Relaxed structures from a DFT study of interstitial F in amorphous InGaZnO4

They can include metastable forms and reference structures, such as a clean host or a free molecule. Learned potentials proposed many of the starting structures, and made any amorphous part.

A periodic cell (24 Ga, 24 In, 96 O and 24 Zn atoms), relaxed in r2SCAN:
168
Lattice="12.9211 0 0 0 12.9211 0 0 0 12.9211" pbc="T T T"
Zn 11.927 5.236 0.016
O 3.605 12.35 0.086
O 8.359 3.708 0.249
Ga 8.845 6.868 0.201
O 8.538 8.694 0.179
Ga 9.958 0.084 0.465
In 3.698 4.707 0.45
O 2.903 6.765 0.493
O 5.941 7.86 0.701
Ga 4.102 8.253 0.905
O 1.302 11.108 0.882
O 6.432 1.494 1.083
O 5.791 4.833 1.056
O 11.398 9.69 1.063
O 3.497 2.505 1.331
In 7.056 9.716 1.3
O 9.615 1.593 1.456
Ga 7.943 2.426 1.544
O 0.556 2.541 1.462
O 12.874 5.879 1.544
In 12.083 7.813 1.478
Ga 12.504 11.069 1.46
O 11.457 12.607 1.511
Ga 6.228 6.402 1.949
O 8.135 6.387 1.858
O 4.33 9.856 1.898
In 11.475 2.599 1.982
In 3.035 11.499 2.001
Ga 2.017 3.165 2.334
Zn 1.682 6.494 2.297
Zn 4.925 1.483 2.355
O 2.834 4.846 2.394
O 0.978 8.421 2.535
O 4.377 7.302 2.65
O 10.812 4.304 2.869
Zn 9.41 5.541 2.995
O 3.752 0.106 3.138
O 7.383 10.521 3.057
O 8.092 2.861 3.286
O 12.549 10.948 3.329
O 10.892 7.073 3.438
O 4.979 2.799 3.744
Zn 12.214 5.431 3.662
O 6.132 5.834 3.787
In 11.223 12.498 3.798
O 11.553 1.659 3.897
Zn 3.932 5.873 3.939
In 3.996 9.044 3.85
Ga 0.824 9.681 3.865
O 2.49 10.567 3.932
O 9.133 0.071 3.986
O 1.907 2.693 4.09
Zn 9.571 2.021 4.237
O 1.064 6.042 4.191
In 6.668 3.823 4.339
O 8.308 8.066 4.595
Ga 7.302 9.6 4.572
O 8.558 5.22 4.827
Ga 3.561 2.968 4.893
Ga 10.19 7.853 4.939
Ga 7.325 6.584 5.042
In 2.928 12.675 5.02
O 0.906 0.162 5.13
O 5.54 9.44 5.191
Ga 7.854 12.615 5.192
In 0.2 2.338 5.292
O 3.349 7.594 5.255
O 6.095 0.063 5.447
O 12.055 4.235 5.422
O 3.835 4.696 5.454
Ga 1.536 7.201 5.47
O 0.631 8.814 5.504
O 10.695 9.449 5.639
O 7.788 10.797 5.875
O 11.222 12.184 5.854
O 3.615 1.542 6.065
O 9.492 2.644 6.052
O 6.376 3.43 6.311
In 10.092 4.594 6.268
O 10.474 6.745 6.457
O 6.392 6.767 6.566
In 5.527 11.176 6.644
Ga 12.829 12.582 6.616
Zn 4.797 7.92 6.721
In 9.715 11.059 6.734
O 3.47 11.542 6.665
O 8.624 12.916 6.917
In 5.722 1.573 6.962
O 1.587 3.527 6.985
Zn 0.083 4.888 6.98
In 12.225 9.193 7.076
O 12.837 1.407 7.195
O 1.225 6.455 7.172
In 3.002 5.089 7.287
Zn 6.65 5.02 7.369
Ga 9.055 1.682 7.505
O 0.357 11.088 7.6
Zn 2.44 1.944 7.735
O 8.662 5.117 7.899
Ga 9.375 6.85 8.015
O 3.789 6.874 8.042
O 8.591 8.454 8.023
O 5.392 9.526 7.972
Zn 2.23 11.146 8.143
O 11.543 4.32 8.164
O 5.803 12.606 8.193
O 10.768 10.291 8.299
O 7.497 2.03 8.491
O 4.396 2.06 8.524
Zn 12.07 2.437 8.603
Zn 1.787 7.712 8.742
O 10.285 1.711 8.842
Zn 6.91 8.715 8.832
O 2.206 0.388 8.935
O 2.667 9.412 8.904
O 12.834 8.516 9.015
Zn 7.399 0.136 9.221
O 6.021 4.906 9.155
O 3.123 4.408 9.292
Zn 7.861 3.8 9.501
In 4.291 0.195 9.582
O 10.389 6.697 9.568
Ga 4.337 9.55 9.568
Zn 9.441 9.611 9.554
In 12.33 10.633 9.717
Ga 10.913 4.935 9.779
O 8.96 12.065 9.796
In 4.442 6.278 9.94
O 11.97 12.731 9.966
Ga 10.247 0.398 10.113
O 0.375 2.529 10.131
In 4.866 3.363 10.078
Ga 0.795 0.478 10.219
O 5.349 8.141 10.285
In 1.398 4.492 10.439
O 7.755 9.535 10.398
O 1.18 11.397 10.401
O 9.573 3.955 10.528
O 2.222 6.659 10.464
O 4.117 11.184 10.468
In 11.8 7.624 10.83
O 12.406 5.378 10.881
O 10.91 9.561 10.938
O 6.488 12.844 11.028
O 4.361 1.609 11.228
O 6.756 3.183 11.167
Zn 7.822 11.294 11.364
O 4.792 4.987 11.582
Zn 6.824 8.313 11.698
O 9.938 1.165 11.786
O 7.598 6.287 11.873
O 1.066 0.764 12.029
Ga 1.982 7.601 12.033
In 2.333 10.921 11.953
Zn 6.292 1.511 12.085
Ga 9.718 3.013 12.094
Zn 5.2 11.756 12.109
O 2.081 3.687 12.23
Zn 0.242 2.541 12.336
Ga 6.756 4.697 12.331
O 0.259 8.025 12.319
O 3.165 9.042 12.278
O 6.344 10.36 12.473
In 2.869 1.472 12.628
Zn 10.024 9.864 12.67
O 11.41 3.361 12.816
O 10.671 6.789 12.83
O 9.045 11.54 12.91

A periodic cell (24 Ga, 24 In, 96 O and 24 Zn atoms), relaxed in r2SCAN:
168
Lattice="12.9211 0 0 0 12.9211 0 0 0 12.9211" pbc="T T T"
Zn 11.983 5.238 0.035
O 3.621 12.317 0.082
O 8.373 3.707 0.204
Ga 8.879 6.864 0.15
O 8.454 8.668 0.183
Ga 9.949 0.095 0.45
In 3.713 4.657 0.443
O 2.986 6.683 0.385
O 1.291 11.152 0.922
O 5.849 4.703 1.038
O 5.855 7.761 1.028
O 11.374 9.707 1.033
O 6.443 1.486 1.078
Ga 4.014 8.214 1.054
O 3.506 2.474 1.319
O 9.607 1.609 1.442
O 0.573 2.498 1.444
In 6.894 9.666 1.369
Ga 7.938 2.451 1.519
In 12.075 7.833 1.461
Ga 12.48 11.081 1.467
O 11.444 12.633 1.498
O 0.001 5.919 1.552
O 8.281 6.291 1.815
Ga 6.446 6.22 1.873
In 11.495 2.564 1.963
O 4.44 9.875 1.985
In 3.073 11.486 2.002
Ga 2.02 3.147 2.317
Zn 1.734 6.59 2.341
Zn 4.941 1.488 2.357
O 2.829 4.817 2.371
O 0.863 8.489 2.535
O 3.633 7.443 2.776
O 10.899 4.288 2.865
Zn 9.496 5.506 3.041
O 7.533 10.536 3.012
O 3.779 0.104 3.138
O 8.092 2.944 3.249
O 12.472 10.97 3.338
O 10.899 7.058 3.458
O 4.977 2.833 3.729
Zn 12.283 5.447 3.657
O 6.048 5.945 3.697
In 11.177 12.52 3.8
O 11.541 1.67 3.898
Zn 3.864 5.871 3.905
Ga 0.752 9.714 3.877
O 2.416 10.623 3.926
O 9.108 0.127 3.975
In 3.903 9.123 3.98
O 1.904 2.697 4.082
Zn 9.558 2.072 4.204
O 1.113 6.076 4.232
In 6.652 3.866 4.334
Ga 7.331 9.648 4.534
O 8.303 8.086 4.573
O 8.486 5.237 4.805
Ga 3.556 2.995 4.884
Ga 10.182 7.862 4.937
Ga 7.279 6.633 4.998
In 2.916 12.704 5.006
O 0.897 0.181 5.133
O 5.574 9.501 5.151
Ga 7.858 12.642 5.196
In 0.192 2.347 5.283
O 6.098 0.083 5.442
O 12.057 4.249 5.425
O 3.835 4.729 5.439
O 3.34 7.709 5.449
Ga 1.55 7.24 5.523
O 0.607 8.834 5.514
O 10.681 9.451 5.655
O 7.8 10.82 5.867
O 11.208 12.203 5.86
O 3.617 1.561 6.048
O 9.463 2.668 6.032
O 6.347 3.454 6.301
In 10.088 4.606 6.263
O 10.45 6.739 6.447
O 6.368 6.766 6.534
In 5.536 11.182 6.625
O 3.474 11.532 6.627
Ga 12.819 12.597 6.617
In 9.713 11.072 6.746
Zn 4.79 7.919 6.791
O 8.627 0.01 6.916
In 5.72 1.583 6.952
O 1.602 3.538 6.976
Zn 0.092 4.891 6.981
In 12.218 9.208 7.09
O 12.832 1.425 7.191
O 1.226 6.457 7.208
In 3.016 5.096 7.295
Zn 6.647 5.038 7.367
Ga 9.057 1.696 7.491
O 0.351 11.1 7.597
Zn 2.436 1.945 7.726
O 8.658 5.114 7.891
Ga 9.375 6.843 8.019
O 8.59 8.447 8.029
O 5.393 9.527 7.966
O 3.819 6.839 8.1
Zn 2.23 11.119 8.091
O 11.544 4.33 8.16
O 5.797 12.596 8.186
O 10.767 10.3 8.306
O 4.388 2.037 8.511
O 7.487 2.028 8.466
Zn 12.07 2.449 8.603
O 10.278 1.735 8.834
Zn 1.778 7.7 8.762
Zn 6.913 8.733 8.821
O 2.199 0.371 8.909
O 2.669 9.397 8.871
O 12.827 8.527 9.027
Zn 7.392 0.134 9.211
O 6.044 4.892 9.163
O 3.135 4.385 9.298
Zn 7.877 3.786 9.477
In 4.273 0.167 9.566
O 10.392 6.703 9.571
Ga 4.33 9.536 9.557
Zn 9.45 9.606 9.553
In 12.319 10.631 9.739
Ga 10.932 4.944 9.781
O 8.961 12.085 9.775
O 11.972 12.734 9.94
In 4.458 6.257 9.985
Ga 10.25 0.408 10.095
O 0.379 2.522 10.124
In 4.879 3.331 10.057
Ga 0.799 0.465 10.2
O 5.345 8.143 10.307
In 1.411 4.483 10.439
O 7.753 9.576 10.37
O 1.175 11.38 10.408
O 9.579 3.974 10.521
O 2.233 6.66 10.46
O 4.093 11.158 10.46
In 11.807 7.631 10.84
O 12.425 5.38 10.882
O 10.886 9.557 10.956
O 6.481 12.792 11.034
O 6.776 3.12 11.13
O 4.368 1.576 11.212
Zn 7.822 11.299 11.361
O 4.828 4.928 11.582
Zn 6.851 8.361 11.679
O 9.963 1.175 11.771
O 7.533 6.308 11.911
O 1.079 0.741 12.008
Ga 2.005 7.589 12.039
In 2.29 10.913 11.988
Zn 6.285 1.467 12.082
Ga 9.747 3.018 12.077
Zn 5.19 11.674 12.081
O 2.094 3.651 12.216
Zn 0.257 2.523 12.318
Ga 6.77 4.641 12.274
O 0.282 8.037 12.311
O 3.128 9.058 12.424
O 6.302 10.248 12.471
In 2.88 1.438 12.619
Zn 9.953 9.856 12.695
O 11.435 3.37 12.808
O 10.698 6.795 12.791
O 9.033 11.562 12.877

A periodic cell (1 F, 24 Ga, 24 In, 96 O and 24 Zn atoms, charge -1), relaxed in r2SCAN:
169
Lattice="12.9211 0 0 0 12.9211 0 0 0 12.9211" pbc="T T T"
O 3.614 12.305 0.07
O 8.366 3.676 0.168
Ga 8.842 6.841 0.151
O 2.852 6.622 0.302
O 8.411 8.642 0.307
Ga 10.009 0.108 0.445
In 3.694 4.642 0.385
O 5.712 7.594 0.672
Ga 3.921 8.139 0.923
O 1.305 11.109 0.898
O 5.816 4.658 0.952
O 6.459 1.474 1.062
O 11.348 9.694 1.079
O 3.501 2.437 1.302
O 9.635 1.606 1.442
O 0.561 2.507 1.42
Ga 7.954 2.439 1.509
O 12.892 5.902 1.538
In 12.034 7.813 1.506
In 6.712 9.401 1.493
Ga 12.503 11.04 1.476
O 11.489 12.615 1.503
Ga 6.332 6.218 1.81
O 8.186 6.239 1.782
O 4.433 9.819 1.834
In 11.492 2.604 1.953
In 3.086 11.446 1.995
Zn 4.95 1.467 2.338
Ga 2.023 3.123 2.294
O 2.824 4.788 2.324
Zn 1.714 6.565 2.301
O 0.848 8.478 2.521
O 3.599 7.388 2.651
O 10.86 4.304 2.856
Zn 9.445 5.514 3.016
F 7.536 10.692 2.979
O 3.802 0.065 3.131
O 8.113 2.927 3.238
O 6.378 8.303 3.319
O 12.573 10.985 3.343
O 10.901 7.051 3.442
O 5.946 5.732 3.581
O 5.012 2.764 3.739
Zn 12.263 5.445 3.652
Zn 3.873 5.824 3.848
In 11.247 12.539 3.781
O 11.574 1.696 3.889
In 4.147 9.008 3.858
Ga 0.857 9.707 3.868
O 2.552 10.542 3.904
O 9.152 0.13 3.965
O 1.91 2.675 4.057
Zn 9.583 2.066 4.192
O 1.105 6.069 4.205
In 6.677 3.854 4.336
Ga 7.237 9.566 4.513
O 8.412 5.333 4.736
Ga 7.165 6.809 4.659
O 8.447 8.17 4.769
Ga 3.573 2.955 4.852
Ga 10.249 7.858 4.963
In 2.93 12.656 5.003
O 0.915 0.172 5.117
O 5.498 9.824 5.21
Ga 7.909 12.65 5.21
In 0.214 2.372 5.292
O 3.427 7.647 5.342
O 12.016 4.261 5.405
O 3.797 4.691 5.405
O 6.159 0.137 5.485
Ga 1.621 7.244 5.461
O 0.726 8.858 5.523
O 10.848 9.438 5.633
O 7.913 10.819 5.694
O 11.226 12.21 5.831
O 3.615 1.546 6.039
O 9.429 2.682 6.02
In 10.012 4.646 6.199
O 6.351 3.51 6.311
O 6.317 6.837 6.283
O 10.519 6.736 6.472
Ga 12.833 12.589 6.595
In 9.76 10.997 6.663
In 5.483 11.272 6.682
Zn 4.794 7.958 6.765
O 3.428 11.649 6.75
Zn 0.048 4.942 6.943
O 8.678 12.884 6.934
In 5.753 1.635 6.955
O 1.551 3.536 6.95
In 12.306 9.204 7.097
O 12.838 1.412 7.181
In 2.998 5.087 7.248
Zn 6.628 5.201 7.249
O 1.236 6.473 7.153
Ga 9.075 1.667 7.474
O 0.346 11.114 7.608
Zn 2.44 1.946 7.693
O 8.628 5.178 7.841
O 3.818 6.842 8.047
Ga 9.379 6.897 7.991
O 5.396 9.546 7.982
O 11.539 4.33 8.142
O 8.578 8.494 8.054
Zn 2.198 11.162 8.194
O 5.822 12.625 8.232
O 10.769 10.294 8.295
O 7.508 2.019 8.45
O 4.39 2.039 8.492
Zn 12.065 2.46 8.571
Zn 1.774 7.695 8.72
O 10.293 1.702 8.818
O 2.196 0.419 8.944
Zn 6.909 8.764 8.874
O 2.661 9.39 8.868
O 12.828 8.527 9.043
O 6.031 4.921 9.062
Zn 7.414 0.135 9.25
O 3.11 4.371 9.242
Zn 7.85 3.84 9.388
In 4.273 0.18 9.572
O 10.373 6.702 9.553
Ga 4.319 9.538 9.552
Zn 9.404 9.737 9.566
In 12.296 10.624 9.749
Ga 10.922 4.948 9.753
O 8.963 12.051 9.816
In 4.449 6.268 9.932
In 4.877 3.354 10.009
O 11.969 12.718 9.973
Ga 10.249 0.39 10.094
O 0.347 2.517 10.121
Ga 0.781 0.486 10.198
O 5.332 8.146 10.303
In 1.394 4.471 10.4
O 2.192 6.63 10.389
O 1.19 11.372 10.359
O 9.562 3.967 10.468
O 7.733 9.568 10.451
O 4.108 11.159 10.472
In 11.735 7.647 10.837
O 12.409 5.377 10.865
O 10.846 9.581 10.977
O 6.768 3.136 11.07
O 6.49 12.788 11.064
O 4.375 1.596 11.198
O 4.804 4.941 11.513
Zn 7.812 11.293 11.462
Zn 6.787 8.348 11.738
O 9.979 1.183 11.759
O 7.574 6.276 11.842
O 1.065 0.73 12.007
Ga 9.744 3.025 12.03
Ga 1.915 7.559 11.955
In 2.291 10.909 11.96
Zn 6.286 1.494 12.064
Zn 5.209 11.647 12.119
O 2.092 3.622 12.169
Ga 6.774 4.637 12.231
Zn 0.25 2.526 12.308
O 0.219 8.039 12.289
O 3.068 9.011 12.317
In 2.879 1.419 12.593
O 6.367 10.294 12.622
O 11.422 3.383 12.785
O 10.662 6.798 12.795
Zn 9.907 9.822 12.752
Zn 11.971 5.255 12.92
O 9.11 11.577 12.875

A periodic cell (1 F, 24 Ga, 24 In, 96 O and 24 Zn atoms, charge -1), relaxed in HSE06:
169
Lattice="12.9211 0 0 0 12.9211 0 0 0 12.9211" pbc="T T T"
Ga 8.834 6.843 0.141
O 3.608 12.289 0.066
O 8.354 3.648 0.161
O 2.856 6.628 0.312
O 8.402 8.639 0.299
Ga 10.023 0.11 0.445
In 3.681 4.651 0.375
O 5.701 7.594 0.691
O 5.796 4.668 0.931
Ga 3.914 8.14 0.943
O 1.311 11.115 0.909
O 6.459 1.473 1.062
O 11.366 9.684 1.068
O 3.485 2.423 1.299
O 9.649 1.607 1.444
O 0.547 2.522 1.436
Ga 7.96 2.422 1.512
O 12.873 5.915 1.548
In 12.027 7.813 1.514
In 6.706 9.384 1.494
Ga 12.511 11.03 1.486
O 11.485 12.593 1.505
Ga 6.334 6.209 1.8
O 8.183 6.231 1.767
O 4.431 9.815 1.845
In 11.487 2.633 1.961
In 3.093 11.438 1.996
Zn 4.945 1.476 2.344
Ga 2.023 3.118 2.294
O 2.818 4.784 2.308
Zn 1.7 6.572 2.312
O 0.824 8.486 2.526
O 3.584 7.402 2.672
O 10.846 4.307 2.875
F 7.576 10.664 2.949
Zn 9.441 5.534 3.023
O 3.805 0.052 3.129
O 8.095 2.913 3.24
O 6.382 8.306 3.327
O 12.57 10.99 3.347
O 10.888 7.058 3.454
O 5.947 5.728 3.57
O 4.997 2.786 3.737
Zn 12.253 5.462 3.666
Zn 3.871 5.809 3.829
In 11.238 12.548 3.754
O 11.579 1.694 3.877
In 4.152 9.021 3.869
Ga 0.857 9.714 3.869
O 2.551 10.537 3.89
O 9.157 0.136 3.969
O 1.908 2.689 4.06
Zn 9.583 2.069 4.195
O 1.103 6.091 4.215
In 6.673 3.853 4.327
Ga 7.252 9.574 4.502
O 8.397 5.329 4.733
Ga 7.154 6.809 4.659
O 8.44 8.163 4.775
Ga 3.567 2.97 4.861
Ga 10.236 7.844 4.983
In 2.937 12.677 4.992
O 0.94 0.193 5.123
O 5.519 9.889 5.166
Ga 7.929 12.644 5.222
In 0.209 2.377 5.281
O 12.009 4.256 5.407
O 3.771 4.706 5.414
O 3.423 7.692 5.358
O 6.188 0.139 5.516
Ga 1.628 7.26 5.468
O 0.727 8.869 5.526
O 10.851 9.401 5.673
O 7.962 10.815 5.67
O 11.252 12.169 5.786
O 3.631 1.556 6.036
O 9.431 2.68 6.027
In 10.003 4.634 6.198
O 6.339 3.504 6.292
O 6.312 6.828 6.28
O 10.491 6.702 6.471
In 9.789 10.997 6.648
Ga 12.832 12.6 6.57
In 5.467 11.28 6.675
O 3.428 11.659 6.719
Zn 4.783 7.929 6.78
Zn 0.046 4.935 6.94
O 8.72 12.876 6.928
In 5.762 1.639 6.959
O 1.552 3.523 6.953
O 12.782 1.418 7.141
O 1.24 6.47 7.149
In 12.328 9.239 7.103
Zn 6.63 5.186 7.246
In 2.977 5.081 7.257
Ga 9.09 1.657 7.477
O 0.346 11.138 7.602
Zn 2.468 1.948 7.701
O 8.628 5.161 7.85
Ga 9.386 6.87 8.006
O 5.397 9.543 7.961
O 3.811 6.816 8.058
O 8.59 8.461 8.091
O 11.55 4.328 8.153
Zn 2.201 11.16 8.16
O 5.808 12.613 8.234
O 10.772 10.317 8.296
O 7.515 2.009 8.434
O 4.41 2.031 8.498
Zn 12.073 2.454 8.569
Zn 1.772 7.693 8.732
O 10.293 1.708 8.829
O 2.667 9.393 8.837
Zn 6.912 8.78 8.867
O 2.205 0.411 8.954
O 12.827 8.546 9.036
O 6.016 4.915 9.059
Zn 7.403 0.131 9.248
O 3.09 4.348 9.237
Zn 7.856 3.83 9.393
Ga 4.318 9.541 9.53
In 4.277 0.18 9.579
O 10.4 6.689 9.555
Zn 9.412 9.721 9.564
Ga 10.939 4.937 9.763
In 12.287 10.636 9.753
O 8.96 12.081 9.829
In 4.456 6.268 9.932
In 4.867 3.359 10.005
O 11.973 12.722 9.976
Ga 10.257 0.4 10.101
O 0.359 2.508 10.117
Ga 0.787 0.482 10.207
O 5.322 8.151 10.289
In 1.4 4.456 10.409
O 2.207 6.628 10.395
O 7.726 9.595 10.44
O 1.168 11.364 10.393
O 9.575 3.966 10.479
O 4.101 11.155 10.455
In 11.738 7.653 10.83
O 12.427 5.364 10.864
O 10.853 9.575 10.971
O 6.75 3.144 11.063
O 6.475 12.789 11.069
O 4.364 1.598 11.191
O 4.781 4.938 11.5
Zn 7.815 11.312 11.465
Zn 6.782 8.382 11.73
O 10.005 1.189 11.769
O 7.565 6.268 11.845
O 1.082 0.741 12.009
Ga 9.755 3.027 12.041
Ga 1.921 7.553 11.959
In 2.283 10.904 11.972
Zn 6.278 1.5 12.063
Zn 5.202 11.624 12.103
O 2.089 3.628 12.178
Ga 6.769 4.633 12.228
Zn 0.257 2.527 12.325
O 0.218 8.001 12.275
O 3.049 9.014 12.339
In 2.891 1.405 12.594
O 6.367 10.289 12.635
O 11.424 3.396 12.797
O 10.651 6.805 12.79
Zn 9.909 9.823 12.762
Zn 11.97 5.276 12.911
O 9.127 11.584 12.865

A periodic cell (24 Ga, 24 In, 96 O and 24 Zn atoms), relaxed in HSE06:
168
Lattice="12.9211 0 0 0 12.9211 0 0 0 12.9211" pbc="T T T"
Zn 11.978 5.253 0.03
Ga 8.877 6.864 0.142
O 3.619 12.305 0.08
O 8.36 3.683 0.195
O 8.457 8.664 0.174
Ga 9.967 0.1 0.447
In 3.7 4.667 0.433
O 2.996 6.692 0.392
O 1.298 11.164 0.933
O 5.83 4.718 1.015
O 11.401 9.705 1.014
O 6.443 1.489 1.078
O 5.849 7.765 1.066
Ga 4.008 8.215 1.077
O 3.492 2.463 1.314
O 9.62 1.61 1.443
In 12.1 7.844 1.427
In 6.908 9.643 1.363
Ga 7.944 2.437 1.52
O 0.559 2.513 1.461
Ga 12.49 11.081 1.475
O 11.443 12.618 1.501
O 12.909 5.936 1.555
O 8.279 6.279 1.799
Ga 6.449 6.211 1.868
In 11.49 2.592 1.971
O 4.418 9.871 1.996
In 3.076 11.482 2.006
Ga 2.022 3.14 2.317
Zn 4.937 1.5 2.364
O 2.824 4.811 2.354
Zn 1.722 6.593 2.361
O 0.849 8.498 2.536
O 3.621 7.447 2.799
O 10.89 4.294 2.871
O 7.552 10.499 2.995
O 3.782 0.094 3.138
Zn 9.495 5.527 3.052
O 8.076 2.92 3.251
O 12.467 10.973 3.339
O 10.879 7.056 3.483
O 4.964 2.855 3.731
Zn 12.266 5.474 3.669
O 6.053 5.92 3.688
In 11.172 12.525 3.778
O 11.544 1.665 3.888
Zn 3.872 5.841 3.88
Ga 0.75 9.721 3.878
O 2.413 10.621 3.92
O 9.115 0.121 3.981
In 3.899 9.132 3.989
O 1.903 2.708 4.085
Zn 9.558 2.067 4.208
O 1.106 6.094 4.243
In 6.655 3.849 4.337
Ga 7.335 9.651 4.532
O 8.289 8.078 4.591
O 8.47 5.223 4.809
Ga 3.55 3.007 4.895
Ga 7.27 6.62 4.994
Ga 10.165 7.845 4.963
In 2.921 12.723 4.996
O 0.919 0.197 5.139
O 5.576 9.545 5.13
Ga 7.877 12.638 5.212
In 0.187 2.351 5.27
O 12.046 4.24 5.426
O 3.804 4.741 5.448
O 6.126 0.087 5.47
Ga 1.555 7.256 5.529
O 3.328 7.762 5.472
O 0.601 8.844 5.515
O 10.679 9.415 5.696
O 11.231 12.159 5.821
O 7.826 10.818 5.858
O 3.628 1.568 6.047
O 9.453 2.664 6.038
O 6.327 3.449 6.292
In 10.079 4.589 6.267
O 10.417 6.701 6.451
O 6.357 6.758 6.521
In 5.535 11.191 6.619
O 3.486 11.547 6.597
Ga 12.816 12.606 6.595
In 9.736 11.067 6.731
Zn 4.78 7.908 6.801
O 8.668 12.919 6.913
In 5.722 1.585 6.96
O 1.6 3.531 6.983
Zn 0.087 4.887 6.972
In 12.235 9.242 7.094
O 12.782 1.43 7.152
O 1.226 6.456 7.202
In 2.994 5.096 7.302
Zn 6.638 5.033 7.366
Ga 9.069 1.683 7.496
O 0.352 11.121 7.591
Zn 2.457 1.95 7.736
O 8.65 5.094 7.902
Ga 9.377 6.813 8.032
O 5.397 9.535 7.954
Zn 2.238 11.104 8.037
O 3.812 6.82 8.105
O 8.598 8.412 8.062
O 11.546 4.329 8.164
O 5.783 12.594 8.189
O 10.77 10.322 8.308
O 4.4 2.032 8.518
O 7.493 2.019 8.451
Zn 12.079 2.446 8.598
O 10.281 1.74 8.841
Zn 1.782 7.7 8.767
Zn 6.916 8.752 8.818
O 2.678 9.401 8.844
O 2.201 0.371 8.923
O 12.828 8.544 9.018
Zn 7.377 0.139 9.219
O 6.024 4.89 9.159
O 3.117 4.372 9.295
Zn 7.881 3.778 9.477
Ga 4.33 9.542 9.54
Zn 9.463 9.575 9.548
In 4.269 0.169 9.569
O 10.413 6.69 9.57
In 12.314 10.64 9.742
Ga 10.946 4.934 9.786
O 8.956 12.121 9.789
O 11.976 12.737 9.942
In 4.461 6.258 9.98
Ga 10.258 0.418 10.101
O 0.386 2.519 10.121
In 4.868 3.338 10.053
Ga 0.803 0.46 10.212
O 5.337 8.148 10.291
In 1.414 4.468 10.445
O 7.758 9.599 10.36
O 4.088 11.159 10.447
O 9.59 3.974 10.53
O 2.248 6.662 10.463
O 1.149 11.376 10.453
In 11.818 7.629 10.824
O 12.442 5.375 10.873
O 10.898 9.544 10.946
O 6.471 12.794 11.045
O 6.759 3.132 11.121
O 4.359 1.58 11.203
Zn 7.833 11.318 11.362
O 4.808 4.929 11.571
Zn 6.857 8.384 11.66
O 9.988 1.184 11.779
O 7.526 6.307 11.915
O 1.096 0.757 12.011
Ga 2.019 7.585 12.04
In 2.287 10.911 12.004
Zn 6.278 1.477 12.08
Ga 9.756 3.022 12.084
Zn 5.187 11.652 12.068
O 2.092 3.659 12.222
Zn 0.267 2.526 12.338
Ga 6.761 4.642 12.268
O 0.287 8.004 12.294
O 3.112 9.063 12.439
O 6.309 10.241 12.484
In 2.895 1.424 12.619
Zn 9.963 9.854 12.696
O 11.437 3.381 12.818
O 10.693 6.802 12.781
O 9.062 11.569 12.864
